Relaxed surfaces of Pt2CuAl (P4/mmm)

Miller indices refer to the conventional cell with roughly a = 4.0 Å, c = 3.5 Å. A slab's termination, or an adsorbate's site, needn't be the most stable one. Unless it was free, the lattice is the bulk crystal's, which may come from another functional.

A (111) slab (7 Al, 7 Cu and 14 Pt atoms), relaxed in r2SCAN:
28
Lattice="5.2875 0 0 2.3132 4.7547 0 0 0 27.3465" pbc="T T F"
Cu 5.139 3.215 7.021
Al 1.331 0.833 7.088
Pt 3.975 0.819 7.201
Pt 2.475 3.216 7.201
Cu 2.984 1.866 9.342
Pt 5.637 1.891 9.284
Pt 4.167 4.241 9.284
Al 6.798 4.253 9.295
Cu 0.657 0.411 11.465
Pt 3.303 0.408 11.498
Pt 1.812 2.791 11.498
Al 4.452 2.785 11.473
Al 2.148 1.344 13.673
Pt 4.792 1.344 13.673
Pt 3.305 3.721 13.673
Cu 5.949 3.721 13.673
Pt 6.281 2.28 15.849
Pt 4.798 4.651 15.849
Cu 3.64 2.277 15.882
Al 7.445 4.657 15.873
Cu 1.313 0.821 18.005
Pt 3.947 0.796 18.062
Pt 2.443 3.201 18.062
Al 5.099 3.189 18.052
Pt 5.609 1.869 20.146
Pt 4.134 4.226 20.146
Al 2.965 1.855 20.259
Cu 6.758 4.227 20.326

A (101) slab (12 Al, 12 Cu and 24 Pt atoms), relaxed in r2SCAN:
48
Lattice="5.2875 0 0 0 7.9313 0 0 0 29.9581" pbc="T T F"
Cu 3.135 0 7.228
Pt 0.544 0 7.384
Al 1.533 2.004 8.466
Pt 4.178 1.989 8.49
Al 1.533 5.927 8.466
Pt 4.178 5.942 8.49
Cu 0.051 3.966 9.621
Pt 2.661 3.966 9.636
Pt 2.616 0 9.768
Cu 5.26 0 9.818
Al 3.814 1.992 11.03
Al 3.814 5.94 11.03
Pt 1.164 2.002 11.063
Pt 1.164 5.93 11.063
Cu 2.329 3.966 12.335
Pt 4.958 3.966 12.335
Cu 2.313 0 12.36
Pt 4.953 0 12.374
Al 0.819 1.983 13.682
Pt 3.465 1.984 13.659
Al 0.819 5.949 13.682
Pt 3.465 5.947 13.659
Pt 1.987 0 14.986
Cu 4.627 0 14.993
Pt 1.979 3.966 14.972
Cu 4.626 3.966 14.965
Pt 0.501 1.982 16.299
Al 3.146 1.983 16.276
Pt 0.501 5.95 16.299
Al 3.146 5.948 16.276
Cu 1.637 0 17.624
Pt 4.295 0 17.623
Cu 1.653 3.966 17.598
Pt 4.3 3.966 17.584
Al 0.151 1.974 18.928
Pt 2.802 1.964 18.895
Al 0.151 5.957 18.928
Pt 2.802 5.967 18.895
Cu 3.993 3.966 20.14
Pt 1.349 3.966 20.19
Pt 1.305 0 20.322
Cu 3.915 0 20.337
Al 2.433 1.962 21.492
Pt 5.075 1.976 21.468
Al 2.433 5.97 21.492
Pt 5.075 5.955 21.468
Pt 3.421 3.966 22.574
Cu 0.831 3.966 22.73

A (112) slab (14 Al, 14 Cu and 28 Pt atoms), relaxed in r2SCAN:
56
Lattice="5.6083 0 0 0 13.2188 0 0 0 24.6066" pbc="T T F"
Cu 0 0.375 7.293
Al 2.804 0.428 7.382
Pt 1.408 2.371 8.048
Pt 4.2 2.371 8.048
Pt 1.41 8.815 7.999
Pt 4.198 8.815 7.999
Cu 2.804 4.428 8.514
Cu 2.804 10.892 8.453
Al 0 4.425 8.566
Al 0 10.73 8.688
Pt 1.388 6.392 9.309
Pt 4.22 6.392 9.309
Pt 1.382 12.849 9.3
Pt 4.227 12.849 9.3
Cu 0 1.778 10.116
Al 2.804 1.807 10.095
Cu 0 8.479 10.12
Al 2.804 8.521 10.061
Pt 1.406 3.944 10.782
Pt 4.202 3.944 10.782
Pt 1.414 10.599 10.934
Pt 4.195 10.599 10.934
Al 0 6.094 11.452
Cu 2.804 6.093 11.481
Al 0 12.689 11.607
Cu 2.804 12.714 11.566
Pt 1.402 1.586 12.303
Pt 4.206 1.586 12.303
Pt 1.402 8.196 12.303
Pt 4.206 8.196 12.303
Cu 0 3.677 13.041
Al 2.804 3.703 13
Cu 0 10.298 13.125
Al 2.804 10.297 13.154
Pt 1.39 5.793 13.673
Pt 4.218 5.793 13.673
Pt 1.398 12.447 13.824
Pt 4.21 12.447 13.824
Al 0 1.365 14.512
Cu 2.804 1.394 14.491
Al 0 7.871 14.546
Cu 2.804 7.912 14.486
Pt 1.422 3.542 15.307
Pt 4.186 3.542 15.307
Pt 1.416 9.999 15.298
Pt 4.193 9.999 15.298
Al 2.804 5.662 15.918
Al 2.804 11.966 16.04
Cu 0 11.964 16.093
Cu 0 5.499 16.153
Pt 1.396 0.801 16.559
Pt 4.213 0.801 16.559
Pt 1.394 7.577 16.608
Pt 4.214 7.577 16.608
Al 0 2.744 17.225
Cu 2.804 2.797 17.313

A (221) slab (16 Al, 16 Cu and 32 Pt atoms), relaxed in r2SCAN:
64
Lattice="5.6083 0 0 0 15.0717 0 0 0 24.6311" pbc="T T F"
Cu 0 15.059 7.197
Al 2.804 14.961 7.314
Pt 1.379 12.983 7.812
Pt 4.229 12.983 7.812
Pt 1.423 5.315 7.874
Pt 4.186 5.315 7.874
Cu 2.804 10.846 8.251
Al 0 10.852 8.299
Cu 0 3.263 8.42
Al 2.804 3.325 8.535
Pt 1.408 1.194 8.965
Pt 4.2 1.194 8.965
Pt 1.404 8.883 9.134
Pt 4.205 8.883 9.134
Al 2.804 6.73 9.447
Cu 0 6.68 9.522
Al 0 14.035 9.714
Cu 2.804 14.04 9.76
Pt 1.415 11.786 10.33
Pt 4.194 11.786 10.33
Pt 1.399 4.51 10.485
Pt 4.209 4.51 10.485
Al 0 2.314 10.934
Cu 2.804 2.284 10.949
Al 2.804 9.703 11.106
Cu 0 9.706 11.165
Pt 1.397 0.166 11.645
Pt 4.211 0.166 11.645
Pt 1.399 7.464 11.602
Pt 4.209 7.464 11.602
Cu 0 13.027 12.145
Al 2.804 13.027 12.18
Al 0 5.407 12.451
Cu 2.804 5.406 12.486
Pt 1.407 3.196 12.986
Pt 4.201 3.196 12.986
Pt 1.405 10.97 13.029
Pt 4.203 10.97 13.029
Al 0 8.73 13.526
Cu 2.804 8.727 13.466
Al 2.804 1.048 13.698
Cu 0 1.078 13.682
Pt 1.405 13.923 14.146
Pt 4.204 13.923 14.146
Pt 1.39 6.647 14.301
Pt 4.219 6.647 14.301
Cu 0 4.393 14.871
Al 2.804 4.398 14.917
Cu 2.804 11.753 15.109
Al 0 11.704 15.184
Pt 1.401 9.551 15.497
Pt 4.208 9.551 15.497
Pt 1.396 2.168 15.666
Pt 4.212 2.168 15.666
Al 0 0.037 16.096
Cu 2.804 0.099 16.211
Al 2.804 7.582 16.332
Cu 0 7.588 16.38
Pt 1.425 5.451 16.819
Pt 4.183 5.451 16.819
Pt 1.381 13.119 16.757
Pt 4.227 13.119 16.757
Al 0 3.473 17.317
Cu 2.804 3.374 17.434
